Relaxed structures: SnGeO2

Biaxial strain was applied to SnGeO2 in the (010) plane. Positive strain is tensile. Indices refer to the conventional cell of the ordered crystal (Pc). The atoms and the rest of the lattice relaxed, so that the only stress is the imposed one.

SnGeO2 (Pc), -0.5% biaxial strain in the (010) plane, relaxed in r2SCAN+rVV10 (VASP):
{"group": "Pc", "cell": {"a": 4.868, "b": 5.471, "c": 5.132, "beta": 91.49}, "sites": [["Ge", "2a", 0.5063, 0.2094, 0.4666], ["O", "2a", 0.1433, 0.1091, 0.3873], ["O", "2a", 0.623, 0.0931, 0.1317], ["Sn", "2a", 0.0066, 0.243, 0.0144]]}

SnGeO2 (Pc), -0.5% biaxial strain in the (010) plane, relaxed in rev-vdW-DF2 (VASP):
{"group": "Pc", "cell": {"a": 4.923, "b": 5.535, "c": 5.198, "beta": 91.51}, "sites": [["Ge", "2a", 0.5081, 0.2097, 0.4661], ["O", "2a", 0.1418, 0.114, 0.3906], ["O", "2a", 0.621, 0.0954, 0.1293], ["Sn", "2a", 0.0083, 0.2399, 0.0139]]}

SnGeO2 (Pc), +0.5% biaxial strain in the (010) plane, relaxed in r2SCAN+rVV10 (VASP):
{"group": "Pc", "cell": {"a": 4.917, "b": 5.443, "c": 5.183, "beta": 91.49}, "sites": [["Ge", "2a", 0.5045, 0.2095, 0.4638], ["O", "2a", 0.1457, 0.1065, 0.3841], ["O", "2a", 0.6252, 0.0892, 0.1347], ["Sn", "2a", 0.0038, 0.2423, 0.0174]]}

SnGeO2 (Pc), +0.5% biaxial strain in the (010) plane, relaxed in rev-vdW-DF2 (VASP):
{"group": "Pc", "cell": {"a": 4.973, "b": 5.502, "c": 5.25, "beta": 91.51}, "sites": [["Ge", "2a", 0.5062, 0.2104, 0.4631], ["O", "2a", 0.1443, 0.1118, 0.3874], ["O", "2a", 0.6236, 0.0908, 0.1328], ["Sn", "2a", 0.0051, 0.2391, 0.0167]]}

SnGeO2 (Pc), +1% biaxial strain in the (010) plane, relaxed in r2SCAN+rVV10 (VASP):
{"group": "Pc", "cell": {"a": 4.942, "b": 5.424, "c": 5.209, "beta": 91.49}, "sites": [["Ge", "2a", 0.5036, 0.21, 0.4621], ["O", "2a", 0.1469, 0.1054, 0.3827], ["O", "2a", 0.6264, 0.0867, 0.1363], ["Sn", "2a", 0.0023, 0.2419, 0.0189]]}

SnGeO2 (Pc), +1% biaxial strain in the (010) plane, relaxed in rev-vdW-DF2 (VASP):
{"group": "Pc", "cell": {"a": 4.998, "b": 5.484, "c": 5.276, "beta": 91.51}, "sites": [["Ge", "2a", 0.5052, 0.2108, 0.4614], ["O", "2a", 0.1455, 0.1106, 0.3858], ["O", "2a", 0.6249, 0.0883, 0.1345], ["Sn", "2a", 0.0036, 0.2388, 0.0182]]}

SnGeO2 (Pc), +1% biaxial strain in the (010) plane, other dimensions held, relaxed in r2SCAN+rVV10 (VASP):
{"group": "Pc", "cell": {"a": 4.942, "b": 5.46, "c": 5.209, "beta": 91.49}, "sites": [["Ge", "2a", 0.5037, 0.2087, 0.462], ["O", "2a", 0.1467, 0.1048, 0.383], ["O", "2a", 0.6262, 0.0865, 0.1359], ["Sn", "2a", 0.0026, 0.2406, 0.0191]]}

SnGeO2 (Pc), +1% biaxial strain in the (010) plane, other dimensions held, relaxed in rev-vdW-DF2 (VASP):
{"group": "Pc", "cell": {"a": 4.998, "b": 5.518, "c": 5.276, "beta": 91.51}, "sites": [["Ge", "2a", 0.5053, 0.2095, 0.4614], ["O", "2a", 0.1454, 0.1098, 0.3861], ["O", "2a", 0.6247, 0.0881, 0.1341], ["Sn", "2a", 0.0038, 0.2375, 0.0184]]}
